Relaxed structures from a DFT study of the aqueous equilibrium [Ru(H2O)6]³⁺ + C2H4N4 ⇌ [Ru(C2H4N4)(H2O)5]³⁺ + H2O; ligand, in any protonation state: 3-amino-1,2,4-triazole

They can include metastable forms and fragments. Learned potentials proposed many of the starting structures.

A dissolved species (2 C, 14 H, 4 N, 5 O and 1 Ru atoms, charge +3, doublet), relaxed in B3LYP-D4 in a continuum of water:
26
pbc="F F F"
Ru -0.179 0.914 -0.164
C 2.283 -2.258 0.095
N 1.157 -2.959 0.436
C 0.122 -2.081 0.426
N -1.142 -2.368 0.702
N 0.632 -0.875 0.084
N 1.994 -1.011 -0.12
H 3.271 -2.708 0.021
H -1.412 -3.316 0.949
H -1.842 -1.628 0.66
O 1.732 1.557 -0.695
O -0.95 2.836 -0.424
O 0.165 1.358 1.8
O -0.523 0.498 -2.135
O -2.142 0.289 0.309
H 0.928 1.932 1.99
H -0.458 3.444 -1.004
H 2.316 0.766 -0.562
H 0.074 0.92 -2.779
H -2.516 0.727 1.095
H 1.099 -3.954 0.657
H -1.434 0.607 -2.462
H -1.891 2.915 -0.658
H 2.087 2.269 -0.134
H -2.783 0.436 -0.409
H -0.588 1.689 2.321

A dissolved species (2 C, 14 H, 4 N, 5 O and 1 Ru atoms, charge +3, doublet), relaxed in B3LYP-D4 in a continuum of water:
26
pbc="F F F"
Ru 0.952 0.664 0.555
C -1.494 -1.243 0.596
N -2.348 -1.806 -0.304
C -1.984 -1.396 -1.549
N -2.561 -1.72 -2.691
N -0.922 -0.601 -1.366
N -0.62 -0.506 -0.032
H -1.544 -1.392 1.672
H -3.374 -2.331 -2.701
H -2.206 -1.352 -3.571
O 2.553 1.925 1.134
O 2.231 -0.95 0.482
O 1.172 1.047 -1.309
O -0.334 2.251 0.837
O 0.708 0.21 2.618
H 3.177 -0.737 0.389
H 3.415 1.481 1.222
H -0.193 0.123 2.972
H 1.96 1.589 -1.486
H -1.118 2.295 0.26
H -3.129 -2.428 -0.085
H 2.706 2.671 0.527
H 1.191 0.788 3.233
H 0.075 3.135 0.817
H 2.035 -1.636 -0.18
H -0.347 -0.084 -2.041

A dissolved species (2 C, 14 H, 4 N, 5 O and 1 Ru atoms, charge +3, doublet), relaxed in B3LYP-D4 in a continuum of water:
26
pbc="F F F"
Ru 0.645 1.073 0.277
C -0.732 -0.951 -1.626
N -1.325 -2.175 -1.541
C -1.276 -2.58 -0.243
N -1.744 -3.711 0.252
N -0.656 -1.593 0.416
N -0.319 -0.581 -0.445
H -0.623 -0.379 -2.545
H -1.656 -3.917 1.244
H -2.199 -4.388 -0.356
O 0.746 2.023 -1.624
O -1.161 2.024 0.552
O 0.555 0.19 1.977
O 1.688 2.741 1.064
O 2.481 0.258 -0.173
H -1.737 -2.7 -2.315
H -0.411 -1.498 1.408
H 0.981 2.966 -1.616
H -0.013 1.936 -2.226
H -1.939 1.465 0.73
H -1.163 2.728 1.225
H 1.018 0.671 2.684
H 1.587 2.876 2.022
H 1.451 3.591 0.655
H 2.57 -0.71 -0.111
H 3.231 0.64 0.318

A dissolved species (2 C, 14 H, 4 N, 5 O and 1 Ru atoms, charge +3, doublet), relaxed in B3LYP-D4 in a continuum of water:
26
pbc="F F F"
Ru 0.354 0.039 1.009
C -2.55 0.249 -1.939
N -1.561 -0.147 -2.759
C -0.414 -0.291 -2.013
N 0.759 -0.685 -2.487
N -0.705 0.028 -0.748
N -2.033 0.35 -0.742
H -3.584 0.446 -2.218
H 0.869 -0.903 -3.473
H 1.553 -0.77 -1.853
O 1.371 -0.007 2.866
O 0.674 2.067 0.829
O 0.294 -2.011 1.106
O 2.259 -0.206 0.022
O -1.354 0.284 1.838
H -0.466 -2.462 0.697
H -1.32 0.203 2.807
H 0.903 0.438 3.595
H 2.941 -0.632 0.569
H -2.473 0.58 0.159
H 0.766 2.553 1.668
H 0.049 2.572 0.28
H 0.408 -2.394 1.994
H -1.652 -0.318 -3.763
H 2.652 0.628 -0.291
H 2.26 0.389 2.847

A dissolved species (2 C, 14 H, 4 N, 5 O and 1 Ru atoms, charge +3, doublet), relaxed in B3LYP-D4 in a continuum of water:
26
pbc="F F F"
Ru -1.012 -0.496 0.362
C 0.668 1.889 -0.429
N 1.884 2.122 -0.958
C 2.472 0.894 -1.169
N 3.683 0.729 -1.723
N 1.642 -0.06 -0.78
N 0.516 0.583 -0.321
H -0.055 2.651 -0.146
H 4.096 -0.199 -1.713
H 4.309 1.525 -1.808
O -0.154 -0.556 2.205
O -2.134 1.197 0.885
O 0.094 -2.149 -0.254
O -2.584 -1.694 1.04
O -1.884 -0.449 -1.48
H -1.644 -1.158 -2.104
H 0.272 -2.805 0.444
H -0.74 -0.479 2.979
H -3.166 -1.325 1.728
H -1.744 1.733 1.598
H 2.288 3.037 -1.162
H 0.971 -1.783 -0.541
H 0.481 -1.274 2.381
H -3.047 1.006 1.166
H -2.363 -2.602 1.312
H -2.851 -0.337 -1.514

A dissolved species (2 C, 14 H, 4 N, 5 O and 1 Ru atoms, charge +3, doublet), relaxed in B3LYP-D4 in a continuum of water:
26
pbc="F F F"
Ru 0.273 -0.067 1.04
C -2.584 -0.233 -1.955
N -1.544 -0.012 -2.779
C -0.404 0.089 -2.016
N 0.816 0.309 -2.488
N -0.751 -0.07 -0.736
N -2.103 -0.266 -0.739
H -3.625 -0.36 -2.244
H 0.971 0.41 -3.486
H 1.597 0.356 -1.833
O 1.255 -0.139 2.916
O 0.068 1.975 1.173
O 0.698 -2.064 0.838
O 2.195 0.286 0.078
O -1.438 -0.379 1.837
H 0.083 -2.602 0.308
H -1.383 -0.516 2.797
H 0.826 0.379 3.62
H 2.85 -0.406 0.278
H -2.572 -0.414 0.165
H 0.037 2.483 0.343
H 0.684 2.435 1.771
H 0.86 -2.549 1.667
H -1.598 0.066 -3.797
H 2.609 1.124 0.354
H 2.178 0.165 2.889

A dissolved species (2 C, 14 H, 4 N, 5 O and 1 Ru atoms, charge +3, doublet), relaxed in B3LYP-D4 in a continuum of water:
26
pbc="F F F"
Ru -0.261 -1.035 0.472
C -0.922 1.429 -1.132
N -0.352 2.612 -1.427
C 0.875 2.636 -0.798
N 1.714 3.681 -0.838
N 1.05 1.502 -0.14
N -0.087 0.76 -0.359
H -1.899 1.095 -1.473
H 1.559 4.429 -1.507
H 2.647 3.571 -0.452
O -0.407 -2.904 1.386
O -1.148 -0.201 2.106
O 1.592 -0.646 1.348
O 0.628 -1.887 -1.148
O -2.161 -1.351 -0.365
H -0.756 3.349 -2.008
H -0.974 -3.569 0.957
H 0.419 -3.351 1.64
H -1.97 -0.612 2.428
H -0.58 -0.027 2.878
H 2.289 -1.288 1.122
H 1.876 0.228 0.974
H 0.193 -2.665 -1.542
H 1.582 -2.078 -1.085
H -2.149 -1.795 -1.232
H -2.757 -1.882 0.194

A dissolved species (2 C, 14 H, 4 N, 5 O and 1 Ru atoms, charge +3, doublet), relaxed in B3LYP-D4 in a continuum of water:
26
pbc="F F F"
Ru 0.096 0.811 0.587
C 0.23 -3.149 -0.006
N 0.04 -2.853 -1.33
C -0.03 -1.501 -1.427
N -0.239 -0.825 -2.549
N 0.144 -1.006 -0.179
N 0.291 -2.063 0.704
H 0.312 -4.166 0.374
H -0.366 -1.318 -3.429
H -0.324 0.186 -2.538
O -1.763 1.115 -0.25
O 1.946 0.502 1.439
O -0.712 -0.067 2.295
O 1.024 1.816 -0.991
O -0.018 2.683 1.511
H -0.051 -3.517 -2.099
H -2.473 1.339 0.378
H -1.816 1.761 -0.977
H 1.965 0.492 2.413
H 2.654 1.105 1.149
H -1.679 0.013 2.376
H -0.515 -1.03 2.243
H 0.431 2.256 -1.626
H 1.665 1.309 -1.52
H -0.463 3.4 1.026
H -0.35 2.706 2.425

A dissolved species (2 C, 14 H, 4 N, 5 O and 1 Ru atoms, charge +3, doublet), relaxed in B3LYP-D4 in a continuum of water:
26
pbc="F F F"
Ru 1.002 -0.28 -0.801
C -0.246 1.483 1.367
N -1.43 1.648 2.012
C -2.317 0.742 1.514
N -3.573 0.582 1.882
N -1.641 0.058 0.582
N -0.352 0.518 0.493
H 0.651 2.069 1.556
H -3.976 1.174 2.606
H -4.153 -0.129 1.442
O 1.671 -1.561 0.753
O -0.505 -1.655 -1.308
O 2.407 -1.224 -2.044
O 0.483 0.88 -2.228
O 2.478 1.093 -0.23
H -0.301 -2.577 -1.066
H 2.586 -1.885 0.698
H 2.035 -1.6 -2.861
H 3.375 0.88 -0.544
H -0.472 0.836 -2.41
H -1.954 -0.715 -0.011
H 2.302 2 -0.539
H 3.16 -0.672 -2.323
H -0.719 -1.67 -2.259
H 1.115 -2.328 0.974
H -1.625 2.334 2.746

A dissolved species (2 C, 14 H, 4 N, 5 O and 1 Ru atoms, charge +3, doublet), relaxed in B3LYP-D4 in a continuum of water:
26
pbc="F F F"
Ru 0.85 0.401 -0.354
C -2.268 -2.1 -0.657
N -2.74 -1.48 0.47
C -1.837 -0.526 0.806
N -1.922 0.273 1.86
N -0.856 -0.565 -0.127
N -1.141 -1.575 -1.031
H -2.785 -2.921 -1.15
H -2.706 0.193 2.503
H -1.176 0.927 2.076
O 0.215 2.277 0.314
O 1.589 -1.361 -1.187
O 1.408 -0.13 1.558
O 0.301 0.934 -2.265
O 2.713 1.304 -0.638
H 0.403 2.491 1.245
H 0.812 -1.913 -1.431
H 0.235 1.891 -2.436
H 3.397 0.774 -1.084
H 2.22 -0.664 1.628
H -3.599 -1.702 0.976
H 2.138 -1.901 -0.591
H 1.495 0.599 2.199
H 3.133 1.722 0.134
H -0.722 2.497 0.167
H 0.84 0.554 -2.983

A dissolved species (2 C, 14 H, 4 N, 5 O and 1 Ru atoms, charge +3, doublet), relaxed in B3LYP-D4 in a continuum of water:
26
pbc="F F F"
Ru -0.106 -0.484 0.956
C -0.556 -0.359 -3.159
N 0.162 0.775 -3.074
C 0.46 0.998 -1.749
N 1.172 2.018 -1.29
N -0.084 0.01 -1.035
N -0.697 -0.81 -1.939
H -0.943 -0.815 -4.068
H 1.539 2.719 -1.928
H 1.349 2.096 -0.29
O -0.796 -2.164 0.35
O 1.846 -1.124 0.858
O 0.64 1.439 1.58
O -0.094 -1.057 2.998
O -1.988 0.32 1.17
H 0.44 1.365 -3.862
H -1.137 -1.673 -1.591
H -0.872 -2.827 1.057
H 2.312 -1.178 1.712
H 2.441 -0.668 0.236
H -0.041 2.136 1.612
H 1.061 1.44 2.457
H -0.392 -1.967 3.177
H -0.63 -0.49 3.58
H -2.537 -0.082 1.868
H -2.547 0.384 0.375

A dissolved species (2 C, 14 H, 4 N, 5 O and 1 Ru atoms, charge +3, doublet), relaxed in B3LYP-D4 in a continuum of water:
26
pbc="F F F"
Ru 0.951 0.666 0.554
C -1.504 -1.233 0.592
N -2.357 -1.794 -0.31
C -1.985 -1.389 -1.555
N -2.56 -1.713 -2.698
N -0.921 -0.598 -1.369
N -0.624 -0.501 -0.035
H -1.558 -1.378 1.668
H -3.375 -2.322 -2.709
H -2.199 -1.35 -3.577
O 2.552 1.923 1.137
O 2.232 -0.946 0.48
O 1.168 1.047 -1.312
O -0.331 2.254 0.837
O 0.708 0.213 2.617
H 3.176 -0.73 0.37
H 3.38 1.458 1.349
H -0.191 0.104 2.971
H 1.953 1.59 -1.496
H -1.114 2.302 0.26
H -3.141 -2.413 -0.092
H 2.794 2.597 0.477
H 1.177 0.802 3.233
H 0.082 3.136 0.819
H 2.029 -1.642 -0.171
H -0.343 -0.082 -2.042

A dissolved species with 12 outer waters (2 C, 38 H, 4 N, 17 O and 1 Ru atoms, charge +3, doublet), relaxed in B3LYP-D4 in a continuum of water:
62
pbc="F F F"
Ru 0.612 -0.371 0.485
C 3.247 -3.431 0.792
N 2.175 -4.157 1.237
C 1.112 -3.317 1.222
N -0.136 -3.636 1.565
N 1.541 -2.12 0.773
N 2.897 -2.212 0.508
H 4.251 -3.842 0.698
H -0.327 -4.538 1.99
H -0.819 -2.879 1.64
O 2.383 0.244 -0.445
O -0.254 1.478 0.202
O 1.252 0.253 2.337
O -0.077 -0.949 -1.348
O -1.205 -1.022 1.355
H 1.649 1.177 2.345
H 0.118 2.037 -0.545
H 3.077 -0.399 -0.186
H 0.244 -0.39 -2.119
H -1.442 -0.443 2.123
H 2.168 -5.158 1.54
H -1.073 -0.958 -1.366
H -1.241 1.545 0.145
H 2.698 1.172 -0.275
H -1.932 -0.985 0.676
H 0.48 0.303 2.958
O -1.268 0.605 -5.234
H -1.844 -0.175 -5.175
H -1.869 1.359 -5.123
O 0.688 0.589 -3.358
H 1.513 0.322 -3.793
H -0.009 0.586 -4.066
O -4.812 -2.334 -1.665
H -5.148 -2.937 -0.983
H -4.601 -2.911 -2.417
O -0.686 3.233 2.95
H 0.262 3.155 2.699
H -1.139 3.48 2.128
O -1.114 4.718 -2.595
H -0.852 5.259 -3.357
H -1.282 5.361 -1.887
O 2.023 2.767 2.342
H 2.695 3.07 2.972
H 2.392 2.936 1.438
O 2.182 -6.813 2.037
H 1.953 -6.938 2.972
H 1.549 -7.37 1.555
O 0.731 2.852 -1.809
H 0.101 3.542 -2.13
H 0.744 2.129 -2.482
O 2.88 2.859 -0.213
H 2.169 3.049 -0.876
H 3.696 3.26 -0.547
O -2.924 1.816 -0.122
H -3.096 2.575 -0.702
H -3.453 1.978 0.676
O -1.165 0.618 3.474
H -1.111 1.603 3.341
H -1.483 0.471 4.377
O -2.685 -0.837 -0.839
H -3.458 -1.378 -1.134
H -2.977 0.097 -0.762

A dissolved species with 12 outer waters (2 C, 38 H, 4 N, 17 O and 1 Ru atoms, charge +3, doublet), relaxed in B3LYP-D4 in a continuum of water:
62
pbc="F F F"
Ru -0.212 -0.478 -0.151
C 1.87 1.156 -1.638
N 3.049 0.96 -2.259
C 3.313 -0.385 -2.166
N 4.443 -0.958 -2.633
N 2.336 -0.993 -1.514
N 1.435 -0.004 -1.186
H 1.366 2.113 -1.531
H 4.459 -1.973 -2.694
H 4.981 -0.458 -3.335
O 0.73 0.003 1.604
O -0.925 1.488 -0.295
O 0.62 -2.431 -0.038
O -1.898 -1.011 0.916
O -1.203 -0.926 -1.87
H -1.537 -1.869 -2.02
H 0.9 -2.6 0.901
H 0.29 0.776 2.064
H -2.287 -0.354 1.557
H -0.982 1.902 0.606
H 3.649 1.693 -2.724
H 1.448 -2.349 -0.576
H 0.81 -0.772 2.216
H -1.818 1.506 -0.723
H -1.869 -1.885 1.394
H -1.968 -0.303 -2.01
O -2.134 -3.324 -2.339
H -3.104 -3.301 -2.334
H -1.88 -3.903 -1.581
O 5.742 4.367 -1.469
H 6.37 5.038 -1.782
H 5.075 4.872 -0.976
O 0.829 -2.47 2.641
H 1.431 -2.927 3.246
H -0.059 -2.881 2.748
O -0.016 4.34 3.664
H 0.113 4.202 4.616
H -0.672 5.054 3.609
O -2.161 -1.338 4.719
H -1.699 -2.001 4.181
H -1.496 -1.032 5.355
O -1.735 -3.358 2.199
H -2.51 -3.684 2.682
H -1.598 -3.977 1.44
O -0.719 2.075 2.304
H -0.499 2.89 2.818
H -1.546 1.688 2.675
O -1.098 -4.593 -0.146
H -0.713 -5.481 -0.214
H -0.345 -3.963 -0.21
O -2.859 0.527 2.878
H -2.68 -0.107 3.62
H -3.801 0.751 2.923
O -3.338 2.536 -4.051
H -4.007 3.236 -3.979
H -3.599 2.031 -4.838
O 4.661 2.8 -3.445
H 4.212 3.369 -4.089
H 5.04 3.416 -2.77
O -3.057 0.994 -1.843
H -3.216 1.555 -2.646
H -3.931 0.75 -1.5
